Relaxed point defects in SnS (Cmcm)

Each is one defect in a periodic cell, named by the atoms that it adds and removes. Nearby atoms may have rearranged, and its site needn't be the most stable one. Unless it was free, the lattice is the bulk crystal's, which may come from another functional.

Cr in place of one Sn atom (CrS24Sn23, charge -1, atomic moments summing to 3.9 μB), loosely relaxed in r2SCAN+rVV10:
48
Lattice="0 -11.5654 0 -6.0933 -5.7827 8.126 -6.0933 -5.7827 -8.126" pbc="T T T"
Cr -6.125 -15.494 -7.11
S -6.063 -12.952 -7.106
S -4.249 -15.559 -5.257
S -7.952 -15.534 -5.296
Sn -7.868 -12.971 -5.109
Sn -5.834 -7.144 -5.134
S -6.14 -9.731 -5.035
Sn -6.399 -15.964 -3.158
S -6.061 -13.404 -3.066
Sn -8.405 -10.214 -3.091
Sn -4.357 -10.183 -3.053
S -4.038 -7.632 -3.081
S -8.123 -19.23 -3.016
Sn -2.324 -4.434 -3.02
Sn -9.909 -18.798 -0.989
S -8.161 -15.537 -1.029
Sn -7.85 -12.991 -1.027
Sn -3.786 -12.961 -1.039
S -6.093 -9.766 -1.013
Sn -5.827 -7.222 -1.039
Sn -1.773 -7.186 -0.981
S -4.097 -3.953 -1.028
S -10.353 -21.343 -0.827
S -1.858 -9.748 -0.81
S -8.08 -19.225 1.012
Sn -10.514 -16.012 1.007
Sn -6.433 -15.999 1.012
S -10.142 -13.407 1.014
S -6.061 -13.447 1.011
S -1.982 -13.439 1.01
Sn -8.436 -10.215 1.01
Sn -4.203 -10.157 1.01
S -4.034 -7.598 1.015
Sn -2.375 -4.41 1.008
Sn -9.912 -18.796 3.021
S -6.092 -9.765 3.043
S -8.159 -15.537 3.063
Sn -7.846 -12.991 3.059
Sn -3.783 -12.96 3.074
Sn -5.83 -7.219 3.074
S -4.092 -3.951 3.056
S -8.123 -19.235 5.046
S -6.057 -13.402 5.091
Sn -4.364 -10.184 5.084
S -4.04 -7.634 5.102
Sn -6.389 -15.965 5.18
S -6.141 -9.738 7.066
Sn -5.839 -7.153 7.166

Cr in place of one Sn atom (CrS24Sn23, charge +1, atomic moments summing to 2.6 μB), loosely relaxed in r2SCAN+rVV10:
48
Lattice="0 -11.5654 0 -6.0933 -5.7827 8.126 -6.0933 -5.7827 -8.126" pbc="T T T"
Cr -6.102 -15.339 -7.109
S -6.104 -13.058 -7.108
S -7.835 -15.535 -5.421
S -4.379 -15.512 -5.346
Sn -7.896 -12.99 -5.075
Sn -5.834 -7.228 -5.052
S -6.162 -9.801 -4.981
Sn -6.324 -15.958 -3.174
Sn -8.27 -10.184 -3.194
Sn -4.364 -10.225 -3.054
S -4.016 -7.687 -3.058
S -8.15 -19.23 -2.983
S -6.075 -13.404 -3.045
Sn -2.183 -4.403 -2.912
Sn -9.88 -18.758 -0.996
S -8.189 -15.567 -0.982
Sn -7.826 -13.01 -1.012
Sn -3.796 -13.008 -0.994
S -6.098 -9.779 -1.012
Sn -5.81 -7.224 -1.023
Sn -1.794 -7.205 -1.019
S -4.089 -4.007 -1.031
S -10.475 -21.294 -0.74
S -1.745 -9.751 -0.672
S -8.099 -19.237 1.014
Sn -6.383 -16.008 1.014
Sn -10.255 -15.897 1.018
S -6.033 -13.451 1.015
S -10.212 -13.36 1.013
Sn -8.459 -10.231 1.016
Sn -4.268 -10.193 1.016
S -4.036 -7.628 1.015
Sn -2.358 -4.418 1.013
S -1.982 -1.894 1.013
Sn -9.882 -18.758 3.031
S -8.18 -15.567 3.017
Sn -7.824 -13.011 3.046
Sn -3.79 -13.01 3.035
S -6.107 -9.784 3.046
Sn -5.812 -7.231 3.057
S -4.089 -4.008 3.066
S -8.15 -19.23 5.019
S -6.072 -13.405 5.071
Sn -4.369 -10.227 5.076
S -4.02 -7.688 5.087
Sn -6.316 -15.959 5.204
S -6.158 -9.805 7.015
Sn -5.849 -7.23 7.088

Cr in place of one Sn atom (CrS24Sn23, charge +1, atomic moments summing to 2.7 μB), relaxed in HSE06:
48
Lattice="0 -11.5654 0 -6.0933 -5.7827 8.126 -6.0933 -5.7827 -8.126" pbc="T T T"
Cr -6.108 -15.34 -7.114
S -6.101 -13.057 -7.109
S -7.826 -15.521 -5.409
S -4.387 -15.503 -5.359
Sn -7.881 -12.991 -5.079
S -6.165 -9.801 -4.979
Sn -5.833 -7.233 -5.046
Sn -6.332 -15.953 -3.179
Sn -8.273 -10.184 -3.197
S -4.022 -7.691 -3.059
S -8.149 -19.231 -2.982
S -6.078 -13.411 -3.045
Sn -4.376 -10.22 -3.047
Sn -2.185 -4.404 -2.902
Sn -9.874 -18.76 -0.996
S -8.187 -15.566 -0.98
Sn -7.821 -13.015 -1.016
Sn -3.787 -13.015 -0.991
S -6.094 -9.772 -1.004
Sn -5.805 -7.223 -1.017
Sn -1.781 -7.207 -1.014
S -4.082 -4.004 -1.031
S -10.482 -21.284 -0.732
S -1.736 -9.737 -0.691
S -8.106 -19.243 1.015
Sn -6.392 -15.999 1.013
Sn -10.248 -15.905 1.015
S -6.037 -13.457 1.014
S -10.219 -13.369 1.015
Sn -8.468 -10.224 1.015
Sn -4.273 -10.188 1.015
S -4.029 -7.629 1.016
Sn -2.373 -4.424 1.015
S -1.982 -1.908 1.013
Sn -9.877 -18.762 3.034
S -8.181 -15.566 3.015
Sn -3.783 -13.015 3.032
S -6.1 -9.773 3.039
Sn -7.819 -13.015 3.051
Sn -5.808 -7.226 3.052
S -4.081 -4.004 3.067
S -8.148 -19.234 5.017
S -6.072 -13.413 5.073
Sn -4.38 -10.221 5.076
S -4.027 -7.692 5.086
Sn -6.323 -15.954 5.207
S -6.164 -9.806 7.016
Sn -5.846 -7.237 7.082

Cr in place of one Sn atom (CrS24Sn23, atomic moments summing to 3.4 μB), relaxed in HSE06:
48
Lattice="0 -11.5654 0 -6.0933 -5.7827 8.126 -6.0933 -5.7827 -8.126" pbc="T T T"
Cr -6.103 -15.454 -7.122
S -6.068 -12.893 -7.109
S -7.881 -15.508 -5.357
S -4.296 -15.55 -5.296
Sn -7.833 -12.97 -5.126
Sn -5.811 -7.177 -5.088
S -6.167 -9.754 -5.025
Sn -8.367 -10.189 -3.163
Sn -6.397 -15.947 -3.149
S -6.06 -13.402 -3.057
Sn -4.378 -10.193 -3.069
S -4.044 -7.656 -3.079
S -8.143 -19.23 -3.001
Sn -2.287 -4.41 -2.946
Sn -9.891 -18.798 -0.984
S -8.175 -15.533 -1.031
Sn -7.817 -12.997 -1.022
Sn -3.775 -12.984 -1.015
S -6.087 -9.756 -1.015
Sn -5.81 -7.214 -1.032
Sn -1.738 -7.188 -0.968
S -4.114 -3.965 -1.037
S -10.393 -21.33 -0.796
S -1.797 -9.727 -0.755
S -8.099 -19.235 1.013
Sn -10.489 -15.993 1.012
Sn -6.464 -15.996 1.012
S -6.052 -13.464 1.012
S -2.002 -13.456 1.012
S -10.191 -13.408 1.011
Sn -8.461 -10.224 1.013
Sn -4.249 -10.157 1.014
S -4.034 -7.6 1.014
Sn -2.412 -4.406 1.011
Sn -9.896 -18.8 3.019
S -6.092 -9.756 3.046
S -8.171 -15.535 3.065
Sn -7.815 -12.999 3.055
Sn -3.774 -12.983 3.051
Sn -5.811 -7.214 3.067
S -4.112 -3.965 3.067
S -8.142 -19.235 5.031
S -6.056 -13.402 5.081
Sn -4.385 -10.193 5.099
S -4.049 -7.657 5.105
Sn -6.388 -15.947 5.171
S -6.167 -9.76 7.06
Sn -5.825 -7.183 7.119

Cr in place of one Sn atom (CrS24Sn23, charge -1, atomic moments summing to 3.9 μB), loosely relaxed in HSE06:
48
Lattice="0 -11.5654 0 -6.0933 -5.7827 8.126 -6.0933 -5.7827 -8.126" pbc="T T T"
Cr -6.168 -15.565 -7.126
S -6.056 -13.013 -7.109
S -8.019 -15.514 -5.223
S -4.181 -3.992 -5.204
Sn -7.838 -12.971 -5.113
S -6.136 -9.733 -5.068
Sn -5.817 -7.16 -5.131
Sn -6.434 -15.959 -3.138
S -6.05 -13.421 -3.065
S -4.063 -7.632 -3.097
Sn -2.374 -4.422 -3.064
S -8.115 -19.228 -3.021
Sn -8.453 -10.2 -3.046
Sn -4.351 -10.178 -3.037
Sn -9.883 -18.792 -0.989
S -8.156 -15.524 -1.039
Sn -7.815 -12.996 -1.027
Sn -3.76 -12.976 -1.032
S -6.085 -9.743 -1.01
Sn -5.812 -7.208 -1.042
Sn -1.748 -7.181 -0.983
S -4.109 -3.945 -1.036
S -10.284 -9.773 -0.88
S -1.936 -9.724 -0.89
S -8.087 -19.231 1.012
Sn -10.536 -16.014 1.012
Sn -6.442 -15.986 1.011
S -2.014 -13.455 1.012
S -10.131 -13.414 1.014
S -6.064 -13.449 1.013
Sn -8.435 -10.214 1.012
Sn -4.224 -10.14 1.013
S -4.028 -7.592 1.014
Sn -2.375 -4.412 1.01
Sn -9.885 -18.793 3.023
S -6.084 -9.742 3.042
S -8.153 -15.524 3.072
Sn -7.815 -12.995 3.058
Sn -3.76 -12.974 3.067
Sn -5.81 -7.205 3.079
S -4.105 -3.944 3.066
S -8.115 -19.235 5.052
S -6.047 -13.418 5.087
Sn -4.361 -10.176 5.073
S -4.064 -7.631 5.123
Sn -6.429 -15.958 5.158
S -6.137 -9.74 7.102
Sn -5.825 -7.167 7.164

Cr in place of one Sn atom (CrS24Sn23, charge +4, atomic moments summing to 1.9 μB), relaxed in HSE06:
48
Lattice="0 -11.5654 0 -6.0933 -5.7827 8.126 -6.0933 -5.7827 -8.126" pbc="T T T"
Cr -6.134 -15.292 -7.114
S -6.143 -13.005 -7.108
S -7.829 -15.56 -5.388
S -4.424 -15.494 -5.372
Sn -3.868 -12.991 -5.087
Sn -5.883 -7.224 -5.067
Sn -7.931 -13.065 -5.002
S -6.155 -9.796 -4.961
Sn -8.194 -10.196 -3.249
Sn -6.308 -15.96 -3.128
S -6.107 -13.395 -3.013
Sn -4.374 -10.213 -3.047
S -4.026 -7.674 -2.984
S -8.206 -19.246 -2.934
Sn -1.834 -7.271 -1.089
Sn -9.965 -18.782 -1.004
S -8.191 -15.52 -0.955
Sn -7.842 -12.966 -1.023
Sn -3.801 -13.014 -1.023
S -6.075 -9.827 -1.013
Sn -5.822 -7.262 -0.999
S -4.052 -4.001 -1.038
S -10.519 -21.283 -0.724
S -1.734 -9.772 -0.717
S -8.221 -19.139 1.008
Sn -6.372 -15.928 1.012
Sn -10.179 -15.838 1.015
S -1.976 -13.398 1.006
S -10.26 -13.281 1.015
S -6.075 -13.328 1.01
Sn -8.498 -10.152 1.018
Sn -4.204 -10.193 1.015
S -4.015 -7.619 1.015
Sn -2.307 -4.394 1.016
S -8.185 -15.526 2.98
Sn -7.838 -12.973 3.049
S -6.081 -9.831 3.031
Sn -5.823 -7.265 3.029
Sn -3.801 -13.01 3.062
S -4.049 -3.994 3.069
S -8.202 -19.243 4.973
S -6.101 -13.392 5.034
S -4.024 -7.674 4.997
Sn -4.378 -10.213 5.072
Sn -6.296 -15.958 5.16
Sn -8.205 -10.196 5.274
S -6.155 -9.801 6.989
Sn -5.908 -7.231 7.109

Cr in place of one Sn atom (CrS24Sn23, charge +2, atomic moments summing to 1.9 μB), loosely relaxed in HSE06:
48
Lattice="0 -11.5654 0 -6.0933 -5.7827 8.126 -6.0933 -5.7827 -8.126" pbc="T T T"
Cr -6.119 -15.341 -7.114
S -6.101 -13.047 -7.111
S -7.839 -15.522 -5.4
S -4.393 -15.49 -5.361
Sn -7.895 -12.995 -5.074
S -6.172 -9.793 -4.976
Sn -5.854 -7.217 -5.039
Sn -6.335 -15.926 -3.161
Sn -8.256 -10.18 -3.202
S -8.17 -19.223 -2.989
S -6.093 -13.373 -3.039
Sn -4.378 -10.222 -3.049
S -4.038 -7.686 -3.047
Sn -9.896 -18.748 -1.006
S -8.19 -15.543 -0.972
Sn -7.838 -12.992 -1.012
Sn -3.793 -13.008 -0.989
S -6.09 -9.792 -1.012
Sn -5.822 -7.235 -1.021
Sn -1.801 -7.208 -1.02
S -4.092 -3.994 -1.038
S -10.488 -21.271 -0.738
S -1.747 -9.736 -0.703
S -8.138 -19.2 1.009
Sn -6.393 -15.979 1.013
Sn -10.233 -15.878 1.015
S -6.065 -13.421 1.009
S -10.246 -13.335 1.012
Sn -8.477 -10.186 1.016
Sn -4.239 -10.189 1.014
S -4.054 -7.629 1.014
Sn -2.383 -4.403 1.015
S -1.987 -1.887 1.012
Sn -9.898 -18.753 3.04
S -8.191 -15.542 2.996
Sn -7.837 -12.993 3.041
Sn -3.789 -13.007 3.025
S -6.095 -9.792 3.037
Sn -5.829 -7.235 3.053
S -4.09 -3.993 3.068
S -8.17 -19.229 5.018
S -6.092 -13.373 5.062
Sn -4.385 -10.218 5.082
S -4.045 -7.683 5.067
Sn -6.323 -15.928 5.189
Sn -8.262 -10.185 5.231
S -6.177 -9.798 7.007
Sn -5.865 -7.227 7.07

Cr in place of one Sn atom (CrS24Sn23, charge -2, atomic moments summing to 3.5 μB), relaxed in HSE06:
48
Lattice="0 -11.5654 0 -6.0933 -5.7827 8.126 -6.0933 -5.7827 -8.126" pbc="T T T"
Cr -6.164 -15.596 -7.127
S -6.061 -13.045 -7.108
S -8.032 -15.533 -5.215
S -4.173 -4.002 -5.196
Sn -7.823 -12.978 -5.12
S -6.138 -9.754 -5.056
Sn -5.805 -7.165 -5.125
Sn -6.428 -15.953 -3.134
S -6.058 -13.386 -3.055
S -4.065 -7.586 -3.094
Sn -2.369 -4.426 -3.071
S -8.12 -19.209 -3.015
Sn -8.448 -10.207 -3.04
Sn -4.344 -10.167 -3.034
Sn -9.873 -18.781 -0.993
S -8.153 -15.557 -1.041
Sn -7.821 -13 -1.02
Sn -3.776 -12.985 -1.033
S -6.081 -9.765 -1.008
Sn -5.812 -7.199 -1.037
Sn -1.733 -7.193 -0.977
S -4.112 -3.982 -1.043
S -10.276 -9.785 -0.884
S -1.953 -9.747 -0.897
S -8.084 -19.183 1.012
Sn -10.547 -16.012 1.015
Sn -6.437 -15.976 1.011
S -10.125 -13.415 1.011
S -6.06 -13.412 1.011
S -2.033 -13.443 1.012
Sn -8.42 -10.198 1.011
Sn -4.227 -10.146 1.013
S -4.032 -7.573 1.012
Sn -2.384 -4.411 1.011
Sn -9.873 -18.776 3.029
S -6.083 -9.766 3.036
S -8.151 -15.559 3.075
Sn -7.82 -12.998 3.051
Sn -3.774 -12.979 3.068
Sn -5.811 -7.201 3.075
S -4.107 -3.976 3.073
S -8.118 -19.209 5.045
S -6.056 -13.387 5.075
Sn -4.354 -10.167 5.067
S -4.073 -7.589 5.122
Sn -6.427 -15.954 5.151
S -6.135 -9.76 7.091
Sn -5.822 -7.171 7.16

Rh in place of one Sn atom (RhS24Sn23, charge +1), loosely relaxed in r2SCAN+rVV10:
48
Lattice="0 -11.5654 0 -6.0933 -5.7827 8.126 -6.0933 -5.7827 -8.126" pbc="T T T"
Rh -6.099 -15.417 -7.115
S -6.151 -13.161 -7.111
S -7.82 -15.476 -5.451
S -4.405 -15.488 -5.356
Sn -5.834 -7.209 -5.059
Sn -7.903 -12.925 -5.044
S -6.173 -9.789 -4.955
Sn -6.351 -15.96 -3.211
Sn -8.299 -10.159 -3.173
S -8.176 -19.196 -2.97
S -6.089 -13.408 -3.036
Sn -4.366 -10.231 -3.041
S -4.015 -7.69 -3.045
Sn -2.211 -4.379 -2.927
Sn -1.803 -7.142 -1.052
Sn -9.901 -18.728 -0.987
S -8.208 -15.55 -0.974
Sn -7.826 -12.991 -1.009
Sn -3.795 -12.988 -0.998
S -6.113 -9.776 -1.004
Sn -5.81 -7.214 -1.021
S -4.092 -3.986 -1.027
S -10.495 -21.274 -0.741
S -1.729 -9.694 -0.652
S -8.131 -19.237 1.013
Sn -6.4 -16.008 1.013
Sn -10.244 -15.899 1.02
S -10.229 -13.358 1.009
S -6.044 -13.447 1.01
Sn -8.469 -10.235 1.015
Sn -4.261 -10.181 1.015
S -4.041 -7.612 1.012
Sn -2.371 -4.403 1.014
S -1.973 -1.877 1.01
Sn -9.899 -18.73 3.027
S -8.2 -15.555 3.005
Sn -7.826 -12.997 3.036
Sn -3.794 -12.985 3.03
S -6.117 -9.78 3.031
Sn -5.813 -7.22 3.055
S -4.091 -3.982 3.057
S -8.173 -19.201 4.999
S -6.085 -13.41 5.056
Sn -4.37 -10.227 5.063
S -4.02 -7.686 5.07
Sn -6.334 -15.963 5.236
S -6.169 -9.791 6.987
Sn -5.852 -7.207 7.093

Rh in place of one Sn atom (RhS24Sn23, charge -1), loosely relaxed in r2SCAN+rVV10:
48
Lattice="0 -11.5654 0 -6.0933 -5.7827 8.126 -6.0933 -5.7827 -8.126" pbc="T T T"
S -5.74 -13.087 -7.56
Rh -6.5 -15.079 -6.696
S -4.52 -15.347 -5.359
Sn -7.838 -13.308 -5.303
Sn -5.921 -7.161 -5.154
S -5.988 -9.773 -5.103
S -8.071 -15.948 -4.997
S -7.928 -7.758 -3.172
Sn -8.411 -10.311 -3.136
Sn -4.342 -10.187 -3.081
Sn -6.333 -16.035 -3.004
S -5.988 -13.464 -2.955
S -3.939 -7.69 -2.989
Sn -2.256 -4.346 -2.947
S -10.172 -9.735 -1.214
Sn -9.775 -18.68 -1.063
S -8.128 -15.535 -1.062
Sn -7.821 -12.972 -1.057
Sn -3.903 -13.016 -1.116
Sn -5.735 -7.229 -1.073
Sn -1.656 -7.003 -1.13
S -6.086 -9.779 -1.01
S -3.991 -4.004 -0.916
S -1.823 -9.498 -0.46
S -10.181 -13.337 0.868
Sn -6.408 -15.997 1.038
S -6.063 -13.438 0.999
Sn -8.681 -10.217 1.01
Sn -4.345 -10.204 0.998
S -8.093 -7.691 0.994
Sn -10.329 -15.909 1.057
S -4.054 -7.631 1.141
Sn -2.269 -4.426 1.085
S -1.888 -1.863 1.081
Sn -9.894 -18.68 2.941
S -8.234 -15.528 2.93
Sn -7.847 -12.992 3.014
Sn -3.65 -12.956 3.042
S -4.072 -3.992 3.035
S -6.154 -9.774 3.059
Sn -5.835 -7.198 3.062
S -8.222 -19.165 4.974
S -6.105 -13.428 5.013
Sn -4.349 -10.16 5.023
S -4.034 -7.584 5.061
Sn -6.421 -15.958 5.51
S -6.205 -9.747 6.984
Sn -5.856 -7.206 7.092

Rh in place of one Sn atom (RhS24Sn23, charge -3), loosely relaxed in r2SCAN+rVV10:
48
Lattice="0 -11.5654 0 -6.0933 -5.7827 8.126 -6.0933 -5.7827 -8.126" pbc="T T T"
S -6.045 -13.816 -7.117
Sn -7.755 -13.048 -5.228
Sn -3.915 -13.025 -5.082
S -6.194 -9.659 -5.105
Sn -5.849 -7.111 -5.067
S -4.039 -4.011 -4.987
S -8.31 -15.529 -4.902
Sn -6.391 -15.978 -3.086
Sn -8.297 -10.205 -3.099
S -8.089 -19.193 -2.972
S -6.115 -13.45 -3.02
Sn -4.217 -10.156 -2.978
S -4.131 -7.582 -3.033
Sn -7.985 -12.969 -1.033
Sn -3.879 -12.977 -0.977
S -10.001 -9.755 -0.953
Sn -5.81 -7.189 -0.99
Sn -9.887 -18.748 -0.929
S -8.151 -15.525 -0.949
S -2.413 -9.831 -0.936
S -6.113 -9.72 -0.924
Sn -1.577 -7.275 -0.939
S -4.161 -3.951 -0.901
Sn -6.319 -15.915 1.008
S -10.158 -13.34 1.034
S -2.088 -13.331 1.026
Sn -4.172 -10.156 1.016
Sn -2.156 -4.359 0.97
S -8.101 -19.166 1.125
Sn -10.49 -15.923 1.052
S -6.13 -13.386 1.133
Sn -8.348 -10.175 1.106
S -4.076 -7.581 1.116
S -8.279 -15.428 3.103
Sn -7.87 -12.902 3.096
Sn -3.824 -12.927 3.121
Sn -5.86 -7.184 3.105
S -4.026 -3.923 3.107
S -6.205 -9.748 3.243
Sn -6.229 -16.066 4.86
S -6.033 -13.426 5.06
Sn -8.284 -10.133 5.092
Sn -4.301 -10.039 5.115
S -8.184 -19.099 5.195
S -4.139 -7.458 5.268
S -6.21 -10.014 7.242
Sn -6.042 -6.908 7.287
Rh -6.18 -15.857 7.417

Rh in place of one Sn atom (RhS24Sn23, charge -2, atomic moments summing to 0.8 μB), loosely relaxed in r2SCAN+rVV10:
48
Lattice="0 -11.5654 0 -6.0933 -5.7827 8.126 -6.0933 -5.7827 -8.126" pbc="T T T"
S -6.033 -13.198 -7.035
Sn -4.029 -13.024 -5.184
Sn -7.876 -12.966 -5.129
S -6.016 -9.678 -5.054
Sn -5.85 -7.094 -5.107
S -4.005 -4.013 -5.076
S -8.298 -15.535 -4.882
S -6.065 -13.439 -3.197
S -8.092 -19.139 -2.97
Sn -6.345 -15.973 -3.05
Sn -4.158 -10.095 -3.003
S -3.935 -7.533 -3.049
Sn -8.272 -10.143 -2.91
S -2.006 -9.738 -1.262
Sn -3.901 -12.793 -1.247
S -8.085 -15.516 -1.031
S -10.123 -9.786 -0.975
S -6.014 -9.822 -1.05
Sn -5.854 -7.285 -0.971
S -3.944 -3.823 -1.031
Sn -10.031 -18.792 -0.942
Sn -7.94 -12.978 -0.932
Sn -1.82 -7.2 -0.884
Rh -2.038 -11.594 0.098
Sn -2.19 -4.341 0.925
Sn -10.46 -15.872 1.041
S -10.039 -13.289 0.997
S -6.015 -13.33 0.962
Sn -8.389 -10.164 1.035
S -3.92 -7.718 0.963
S -8.022 -7.631 0.995
Sn -6.177 -15.88 1.057
Sn -4.055 -10.248 1.27
S -1.942 -13.382 1.487
S -8.007 -15.531 3.022
Sn -7.949 -12.978 3.026
S -6.018 -9.753 3.039
Sn -5.929 -7.204 3.074
S -4.112 -3.951 3.099
Sn -3.884 -12.991 3.212
Sn -6.219 -15.903 5.049
Sn -8.328 -10.175 5.049
S -7.953 -7.621 4.955
S -6.018 -13.374 5.15
Sn -4.185 -10.076 5.092
S -4.118 -7.52 5.18
Sn -6.111 -7.039 6.968
S -6.212 -9.584 7.302

Rh in place of one Sn atom (RhS24Sn23, atomic moments summing to 0.8 μB), loosely relaxed in r2SCAN+rVV10:
48
Lattice="0 -11.5654 0 -6.0933 -5.7827 8.126 -6.0933 -5.7827 -8.126" pbc="T T T"
Rh -6.085 -15.479 -7.113
S -6.095 -13.016 -7.114
S -7.817 -15.48 -5.444
S -4.365 -15.524 -5.335
Sn -7.859 -12.925 -5.11
Sn -5.842 -7.161 -5.114
S -6.156 -9.764 -4.991
Sn -6.378 -15.96 -3.209
Sn -8.317 -10.163 -3.172
Sn -4.348 -10.19 -3.076
S -4.018 -7.652 -3.056
S -8.163 -19.197 -2.981
S -6.066 -13.405 -3.041
Sn -2.224 -4.386 -2.923
Sn -9.925 -18.765 -0.966
S -8.197 -15.528 -1.002
Sn -7.825 -12.98 -1.02
Sn -3.797 -12.974 -1.019
S -6.094 -9.772 -1.016
Sn -5.809 -7.213 -1.041
Sn -1.761 -7.142 -0.984
S -4.098 -3.966 -1.024
S -10.458 -21.308 -0.762
S -1.726 -9.696 -0.66
S -8.125 -19.23 1.013
Sn -10.369 -15.955 1.024
Sn -6.435 -15.999 1.012
S -10.205 -13.392 1.009
S -6.05 -13.446 1.01
Sn -8.472 -10.228 1.014
Sn -4.224 -10.168 1.017
S -4.032 -7.6 1.009
Sn -2.384 -4.399 1.014
S -1.965 -1.872 1.011
Sn -9.928 -18.767 3.005
S -8.195 -15.532 3.028
S -6.097 -9.776 3.043
Sn -7.824 -12.984 3.052
Sn -3.793 -12.972 3.059
Sn -5.811 -7.218 3.073
S -4.097 -3.963 3.054
S -8.165 -19.2 5.007
S -6.063 -13.406 5.06
Sn -4.352 -10.187 5.102
S -4.02 -7.649 5.078
Sn -6.365 -15.961 5.237
S -6.155 -9.768 7.019
Sn -5.859 -7.165 7.153

Rh in place of one Sn atom (RhS24Sn23, charge +1), loosely relaxed in HSE06:
48
Lattice="0 -11.5654 0 -6.0933 -5.7827 8.126 -6.0933 -5.7827 -8.126" pbc="T T T"
Rh -6.112 -15.406 -7.112
S -6.145 -13.177 -7.112
S -7.795 -15.464 -5.448
S -4.428 -15.474 -5.385
Sn -7.889 -12.936 -5.06
Sn -5.836 -7.226 -5.053
S -6.18 -9.795 -4.957
Sn -6.347 -15.947 -3.219
Sn -8.295 -10.155 -3.181
S -8.177 -19.199 -2.967
S -6.088 -13.408 -3.039
Sn -4.388 -10.217 -3.042
S -4.019 -7.688 -3.043
Sn -2.208 -4.376 -2.918
Sn -9.898 -18.733 -0.986
S -8.209 -15.551 -0.97
Sn -7.821 -13.002 -1.013
Sn -3.788 -13.002 -0.994
S -6.106 -9.769 -0.997
Sn -5.809 -7.216 -1.013
Sn -1.789 -7.153 -1.036
S -4.081 -3.99 -1.025
S -10.522 -21.256 -0.711
S -1.701 -9.68 -0.653
S -8.139 -19.238 1.013
Sn -6.409 -15.994 1.012
Sn -10.227 -15.895 1.017
S -6.047 -13.451 1.01
S -10.234 -13.363 1.012
Sn -8.484 -10.221 1.013
Sn -4.267 -10.169 1.013
S -4.031 -7.61 1.012
Sn -2.381 -4.405 1.013
S -1.974 -1.893 1.01
Sn -9.9 -18.735 3.022
S -8.204 -15.554 2.999
Sn -7.82 -13.005 3.042
Sn -3.785 -12.999 3.028
S -6.11 -9.77 3.024
Sn -5.812 -7.218 3.045
S -4.079 -3.986 3.055
S -8.175 -19.205 4.994
S -6.083 -13.41 5.061
Sn -4.391 -10.215 5.068
S -4.024 -7.686 5.064
Sn -6.334 -15.949 5.245
S -6.179 -9.8 6.988
Sn -5.85 -7.229 7.086

Rh in place of one Sn atom (RhS24Sn23, atomic moments summing to 0.8 μB), relaxed in HSE06:
48
Lattice="0 -11.5654 0 -6.0933 -5.7827 8.126 -6.0933 -5.7827 -8.126" pbc="T T T"
Rh -6.088 -15.459 -7.112
S -6.09 -12.964 -7.112
S -7.798 -15.462 -5.434
S -4.379 -15.518 -5.358
Sn -7.838 -12.931 -5.127
Sn -5.834 -7.182 -5.094
S -6.166 -9.769 -4.995
Sn -6.373 -15.945 -3.211
Sn -8.327 -10.168 -3.174
Sn -4.371 -10.185 -3.067
S -4.036 -7.654 -3.07
S -8.161 -19.209 -2.985
S -6.061 -13.402 -3.047
Sn -2.236 -4.39 -2.922
Sn -9.913 -18.777 -0.971
S -8.195 -15.527 -1.005
Sn -7.815 -12.993 -1.025
Sn -3.781 -12.988 -1.019
S -6.085 -9.765 -1.008
Sn -5.804 -7.214 -1.035
Sn -1.742 -7.148 -0.965
S -4.091 -3.969 -1.028
S -10.474 -21.299 -0.739
S -1.706 -9.679 -0.67
S -8.128 -19.239 1.012
Sn -10.38 -15.961 1.021
Sn -6.453 -15.988 1.011
S -6.052 -13.453 1.009
S -10.217 -13.398 1.01
Sn -8.488 -10.225 1.014
Sn -4.228 -10.153 1.015
S -4.023 -7.594 1.012
Sn -2.398 -4.397 1.013
S -1.978 -1.887 1.009
Sn -9.915 -18.782 3.01
S -8.194 -15.53 3.031
S -6.088 -9.764 3.035
Sn -7.814 -12.995 3.057
Sn -3.779 -12.985 3.058
Sn -5.805 -7.215 3.069
S -4.089 -3.966 3.057
S -8.16 -19.213 5.01
S -6.057 -13.402 5.067
Sn -4.375 -10.183 5.096
S -4.041 -7.652 5.091
Sn -6.361 -15.944 5.239
S -6.167 -9.775 7.024
Sn -5.851 -7.188 7.131

Rh in place of one Sn atom (RhS24Sn23, charge -1), relaxed in HSE06:
48
Lattice="0 -11.5654 0 -6.0933 -5.7827 8.126 -6.0933 -5.7827 -8.126" pbc="T T T"
S -5.751 -13.1 -7.552
Rh -6.5 -15.079 -6.706
S -4.55 -15.308 -5.359
Sn -7.83 -13.326 -5.299
S -5.987 -9.775 -5.097
Sn -5.933 -7.181 -5.146
S -8.059 -15.943 -5.01
S -7.918 -7.759 -3.173
Sn -8.404 -10.295 -3.145
Sn -4.349 -10.182 -3.084
Sn -6.339 -16.035 -3.012
S -5.986 -13.47 -2.951
S -3.946 -7.691 -2.995
Sn -2.231 -4.341 -2.923
S -10.151 -9.715 -1.235
S -8.117 -15.531 -1.067
Sn -7.811 -12.977 -1.051
Sn -3.904 -13.03 -1.129
Sn -5.732 -7.243 -1.074
Sn -1.648 -7.019 -1.109
Sn -9.785 -18.681 -1.044
S -6.082 -9.782 -1.015
S -3.987 -4.009 -0.92
S -1.814 -9.48 -0.45
S -10.189 -13.35 0.858
Sn -6.407 -15.975 1.031
S -6.063 -13.431 1.004
Sn -8.71 -10.207 1.02
Sn -4.347 -10.201 1.006
S -8.109 -7.698 0.993
Sn -10.311 -15.907 1.082
S -4.045 -7.638 1.138
Sn -2.275 -4.424 1.086
S -1.895 -1.882 1.086
Sn -9.898 -18.669 2.942
S -8.239 -15.526 2.924
Sn -7.847 -12.996 3.014
Sn -3.635 -12.968 3.046
S -6.149 -9.761 3.041
S -4.067 -3.97 3.041
Sn -5.829 -7.197 3.057
S -8.231 -19.164 4.959
S -6.111 -13.425 5.01
Sn -4.353 -10.166 5.008
S -4.049 -7.598 5.06
Sn -6.404 -15.931 5.532
S -6.222 -9.762 6.975
Sn -5.852 -7.228 7.088
